Relaxed structures: Fddd TiSi2(010) on R-3m As(0001)

4 cells of TiSi2(010) on 7 of As(0001), with [10-1] along [41-50]; the film is strained by +4.3% and +1.4% in the plane and −0.4% along its normal. The learned potential PET-MAD placed the film on the substrate, for up to three pairs of terminations. DFT then relaxed up to 6 Å on each side of the interface, with the rest of the substrate held and the rest of the film rigid, and the same atoms of each slab alone.

The interface (56 As, 48 Si and 24 Ti atoms), relaxed in r2SCAN+rVV10:
128
Lattice="-1.8827 9.7827 0 -7.5307 -6.5218 0 0 0 38.4" pbc="T T F"
As -7.526 -6.519 6.622
As -5.643 -3.258 6.622
As -7.526 0.003 6.622
As -3.76 0.003 6.622
As -5.643 3.264 6.622
As -1.878 3.264 6.622
As -3.76 6.525 6.622
As -7.527 -2.171 7.915
As -3.761 -2.171 7.915
As -5.644 1.09 7.915
As -1.879 1.09 7.915
As -7.527 4.351 7.915
As -3.761 4.351 7.915
As -1.879 7.612 7.915
As -7.53 -4.348 10.214
As -5.647 -1.087 10.214
As -1.882 -1.087 10.214
As -7.53 2.174 10.214
As -3.765 2.174 10.214
As -5.647 5.435 10.214
As -1.882 5.435 10.214
As -5.648 -3.261 11.493
As -7.531 0 11.493
As -3.765 0 11.493
As 0 0 11.493
As -5.648 3.261 11.493
As -1.883 3.261 11.493
As -3.765 6.522 11.493
As -7.531 -2.174 13.785
As -3.765 -2.174 13.785
As -5.648 1.087 13.785
As -1.883 1.087 13.785
As -7.531 4.348 13.785
As -3.765 4.348 13.785
As -1.883 7.609 13.785
As -7.522 -4.364 15.061
As -5.657 -1.091 15.074
As -1.893 -1.073 15.085
As -7.545 2.179 15.052
As -3.757 2.178 15.083
As -1.906 5.421 15.095
As -5.627 5.452 15.103
As -1.932 3.203 17.209
As -3.616 6.706 17.203
As -5.538 -3.258 17.389
As -3.655 0.018 17.384
As -5.773 3.323 17.555
As -7.665 0.02 17.758
As -3.702 4.48 18.245
As -7.575 -2.317 18.598
As -3.614 -2.199 18.586
As -5.601 1.032 18.753
As -2.628 1.47 19.112
As -6.876 4.867 19.216
As -1.903 7.215 19.404
As -7.584 -5.355 19.46
Si -2.926 5.232 20.463
Si -5.572 -1.893 20.667
Si -2.199 -0.522 20.685
Si -6.695 2.264 20.795
Ti -8.133 -2.218 21.221
Ti -4.426 0.983 21.166
Ti -9.142 2.599 21.233
Ti -5.397 6.054 21.159
Si -7.696 -4.689 21.859
Si -4.87 3.517 21.852
Si -8.621 0.205 21.973
Si -3.874 -1.372 22.223
Si -2.527 2.626 22.361
Si -6.38 -0.564 22.497
Si -7.237 4.275 22.458
Si -3.42 7.555 22.477
Ti -2.999 5.098 23.143
Ti -5.813 -3.06 23.163
Ti -2.039 0.249 23.258
Ti -6.779 1.825 23.299
Si -8.171 -2.213 23.955
Si -4.405 1.054 23.954
Si -9.118 2.67 23.971
Si -5.339 5.936 23.952
Si -4.875 3.495 24.489
Si -7.692 -4.663 24.571
Si -3.945 -1.398 24.649
Si -8.671 0.226 24.572
Ti -6.304 -0.589 25.231
Ti -2.521 2.669 25.182
Ti -7.222 4.296 25.21
Ti -3.483 7.561 25.241
Si -5.816 -3.035 25.99
Si -2.05 0.226 25.99
Si -6.757 1.856 25.99
Si -2.992 5.117 25.99
Si -8.17 -2.221 26.619
Si -4.404 1.04 26.619
Si -9.111 2.67 26.619
Si -5.346 5.931 26.619
Ti -7.699 -4.663 27.341
Ti -3.934 -1.403 27.341
Ti -8.641 0.228 27.341
Ti -4.875 3.489 27.341
Si -6.285 -0.589 28.012
Si -2.52 2.672 28.012
Si -7.227 4.302 28.012
Si -3.462 7.563 28.012
Si -5.826 -3.05 28.582
Si -2.061 0.211 28.582
Si -6.767 1.842 28.582
Si -3.002 5.103 28.582
Ti -8.171 -2.202 29.341
Ti -4.405 1.058 29.341
Ti -9.112 2.689 29.341
Ti -5.347 5.95 29.341
Si -7.678 -4.669 30.17
Si -3.913 -1.408 30.17
Si -8.62 0.223 30.17
Si -4.854 3.484 30.17
Si -6.357 -0.615 30.516
Si -2.591 2.646 30.516
Si -7.298 4.276 30.516
Si -3.533 7.537 30.516
Ti -5.78 -3.065 31.288
Ti -2.015 0.196 31.288
Ti -6.721 1.826 31.288
Ti -2.956 5.087 31.288
Si -4.589 0.274 31.884
Si -0.823 3.535 31.884
Si -5.53 5.166 31.884
Si -1.765 8.427 31.884

The strained slab of Fddd TiSi2(010) alone (48 Si and 24 Ti atoms), relaxed in r2SCAN+rVV10:
72
Lattice="-1.8827 9.7827 0 -7.5307 -6.5218 0 0 0 25.6" pbc="T T F"
Si -5.858 -3.397 7.176
Si -2.093 -0.136 7.176
Si -6.8 1.494 7.176
Si -3.034 4.755 7.176
Ti -8.108 -2.198 7.768
Ti -4.343 1.062 7.768
Ti -9.05 2.693 7.768
Ti -5.284 5.954 7.768
Si -7.778 -4.66 8.317
Si -4.013 -1.399 8.317
Si -8.72 0.231 8.317
Si -4.954 3.492 8.317
Si -6.289 -0.472 8.856
Si -2.524 2.789 8.856
Si -7.231 4.42 8.856
Si -3.465 7.681 8.856
Ti -5.829 -2.936 9.779
Ti -2.064 0.325 9.779
Ti -6.77 1.955 9.779
Ti -3.005 5.216 9.779
Si -8.194 -2.162 10.469
Si -4.429 1.099 10.469
Si -9.136 2.729 10.469
Si -5.37 5.99 10.469
Si -7.72 -4.59 11.02
Si -3.954 -1.329 11.02
Si -8.661 0.301 11.02
Si -4.896 3.562 11.02
Ti -6.31 -0.507 11.678
Ti -2.544 2.753 11.678
Ti -7.251 4.384 11.678
Ti -3.486 7.645 11.678
Si -5.834 -2.952 12.486
Si -2.069 0.309 12.486
Si -6.776 1.94 12.486
Si -3.01 5.201 12.486
Si -8.188 -2.138 13.115
Si -4.423 1.123 13.115
Si -9.13 2.754 13.115
Si -5.364 6.015 13.115
Ti -7.718 -4.58 13.837
Ti -3.953 -1.319 13.837
Ti -8.659 0.311 13.837
Ti -4.894 3.572 13.837
Si -6.304 -0.506 14.508
Si -2.539 2.755 14.508
Si -7.245 4.385 14.508
Si -3.48 7.646 14.508
Si -5.845 -2.966 15.079
Si -2.079 0.295 15.079
Si -6.786 1.925 15.079
Si -3.021 5.186 15.079
Ti -8.189 -2.119 15.838
Ti -4.424 1.142 15.838
Ti -9.13 2.772 15.838
Ti -5.365 6.033 15.838
Si -7.697 -4.585 16.666
Si -3.932 -1.324 16.666
Si -8.638 0.306 16.666
Si -4.873 3.567 16.666
Si -6.375 -0.532 17.012
Si -2.61 2.729 17.012
Si -7.317 4.36 17.012
Si -3.551 7.62 17.012
Ti -5.799 -2.982 17.784
Ti -2.033 0.279 17.784
Ti -6.74 1.91 17.784
Ti -2.975 5.17 17.784
Si -4.607 0.358 18.38
Si -0.842 3.619 18.38
Si -5.549 5.249 18.38
Si -1.783 8.51 18.38
